Relaxed surfaces of BaCl2F7 (P1)

Miller indices refer to the conventional cell with roughly a = 7.6 Å, b = 7.8 Å, c = 7.5 Å, alpha = 101.0°, beta = 111.2°, gamma = 116.8°. A slab's termination, or an adsorbate's site, needn't be the most stable one. Unless it was free, the lattice is the bulk crystal's, which may come from another functional.

A (1-10) slab (4 Ba, 8 Cl and 28 F atoms), relaxed in r2SCAN with the first 15 atoms held:
40
Lattice="7.4578 0 0 3.1998 6.8864 0 0 0 28.6282" pbc="T T F"
F 2.596 4.424 12.025
F 4.486 0.312 12.281
Cl 0.857 1.559 12.722
Ba 4.695 2.839 13.149
Cl 7.333 5.646 13.28
F 2.268 1.485 13.894
F 7.111 1.373 14.116
F 6.93 4.066 14.211
F 4.425 5.567 14.417
F 2.608 3.914 14.781
Cl 3.213 5.468 15.624
F 5.302 2.518 15.832
Ba 8.078 2.783 16.31
F 3.852 6.881 16.426
F 3.009 1.433 16.573
F 6.111 2.992 7.16
F 4.503 1.335 7.987
Cl 5.43 2.746 8.665
F 6.373 4.148 9.301
F 4.054 6.416 9.38
F 9.084 5.566 9.942
Ba 6.65 6.752 9.96
F 4.525 2.343 10.42
Cl 3.241 5.403 10.706
F 2.012 1.699 11.349
F 4.907 5.228 11.52
F 6.931 1.728 11.623
F 9.211 5.278 16.882
Cl 4.612 1.41 17.268
F 6.298 1.307 18.003
F 6.99 4.508 18.126
F 4.373 4.605 18.323
F 4.062 0.432 18.589
F 1.985 3.101 18.73
Cl 5.729 4.804 19.485
Ba 9.455 5.62 19.455
Cl 0.965 1.856 19.849
F 4.525 5.066 20.747
F 7.115 5.069 20.661
F 7.389 0.719 20.802

A (001) slab (4 Ba, 8 Cl and 28 F atoms), relaxed in r2SCAN with the first 15 atoms held:
40
Lattice="7.6267 0 0 3.5211 6.9783 0 0 0 28.4814" pbc="T T F"
Cl 5.475 2.205 11.939
F 0.555 0.479 12.273
F 3.944 1.839 12.807
Ba 9.082 2.976 12.845
F 5.938 3.412 13.243
Cl 3.723 5.936 13.315
F 7.939 5.093 14.189
F 3.319 4.383 14.292
F 5.316 0.346 14.809
F 7.477 2.128 14.912
F 2.502 1.852 15.191
Cl 7.918 6.106 15.625
Ba 4.926 2.962 15.899
Cl 0.93 1.599 16.341
F 6.879 4.798 16.593
F 2.092 2.046 7.612
F 3.316 4.093 8.211
F 5.991 5.89 8.632
F 8.543 5.847 8.746
Cl 2.5 2.756 9.058
Cl 7.141 5.566 9.901
F 1.654 1.411 9.984
Ba 3.267 6.221 10.05
F 5.16 1.015 10.642
F 3.023 3.699 10.791
F 5.751 5.311 10.999
F 7.023 2.601 11.079
F 8.453 5.21 11.275
F 4.402 0.236 17.131
F 2.158 4.155 17.082
F 4.308 5.426 17.173
F 7.122 1.399 17.258
F 1.906 1.165 17.744
Cl 2.839 5.213 18.312
F 5.472 3.427 18.577
Ba 6.366 5.886 18.973
F 8.997 5.046 19.333
F 3.745 6.234 19.563
Cl 4.543 2.077 19.663
F 3.664 0.811 20.611

A (01-1) slab (4 Ba, 8 Cl and 28 F atoms), relaxed in r2SCAN with the first 15 atoms held:
40
Lattice="7.5936 0 0 1.4113 7.495 0 0 0 28.5237" pbc="T T F"
Cl 4.901 0.024 11.995
F 6.913 5.947 12.319
F 6.452 0.728 12.377
Ba 4.553 4.155 12.906
F 2.173 2.968 13.238
F 1.156 0.1 13.781
Cl 8.21 3.672 14.021
F 4.455 1.621 14.33
F 6.608 4.333 14.742
F 4.518 6.15 14.826
Cl 3.217 7.451 15.408
F 4.241 3.61 15.825
F 0.655 1.108 15.995
Cl 4.917 1.897 16.018
F 5.547 0.221 16.177
F 5.638 3.52 8.024
F 1.283 4.842 8.519
F 7.433 2.119 9.098
Cl 6.175 3.358 9.591
F 1.32 6.868 9.921
Cl 1.835 5.148 10.072
F 2.389 3.409 10.236
F 4.975 4.553 10.189
Ba 1.246 1.299 11.201
F 6.806 3.186 11.49
F 4.07 1.759 11.664
F 4.655 6.799 11.699
F 2.486 5.512 11.897
Ba 5.933 5.359 17.041
F 3.852 7.301 17.207
F 1.215 5.778 17.476
F 5.48 2.274 17.806
F 7.759 3.431 18.063
Cl 1.901 4.118 18.212
F 3.517 4.737 18.434
Ba 7.66 0.691 18.535
F 2.366 2.578 18.843
F 6.946 6.831 19.239
Cl 5.108 7.199 19.844
F 3.374 7.492 20.279

A (100) slab (4 Ba, 8 Cl and 28 F atoms), relaxed in r2SCAN with the first 15 atoms held:
40
Lattice="7.4578 0 0 -1.4963 7.6718 0 0 0 28.7134" pbc="T T F"
Cl 2.637 1.37 12.254
F 7.186 0.361 12.788
F 2.99 3.037 13.046
Cl 4.478 6.956 13.34
F 0.502 4.578 13.75
F 5.416 4.307 13.892
F 3.039 5.723 13.859
Cl -0.64 3.32 14.338
F 5.614 2.037 14.916
F 0.772 2.285 14.894
F 5.118 7.02 14.963
Ba 3.199 3.632 15.651
F 0.016 7.654 16.263
F 1.1 5.424 16.405
Cl 1.637 7.059 16.589
F 4.097 1.375 7.611
F 1.949 0.287 8.275
Cl 2.239 7.54 8.314
F 4.028 7.136 8.361
F 1.807 5.849 9.086
Ba 0.006 0.099 10.058
F 5.318 1.905 10.228
F 4.297 4.159 10.258
Cl 5.903 3.527 10.446
F 0.205 2.812 10.611
F -0.833 5.267 10.702
F 0.757 7.385 11.404
Ba 1.895 4.979 11.536
F 3.868 6.836 11.451
F 3.865 1.171 16.771
F 3.323 6.407 16.869
F 5.386 3.497 17.115
F 1.333 2.733 17.342
Ba 6.651 1.168 17.421
Cl 5.804 5.229 18.048
F 2.826 4.314 18.831
F -1.325 6.794 18.831
Cl 1.427 3.389 19.274
F -0.101 2.327 19.624
F 1.488 3.912 20.841
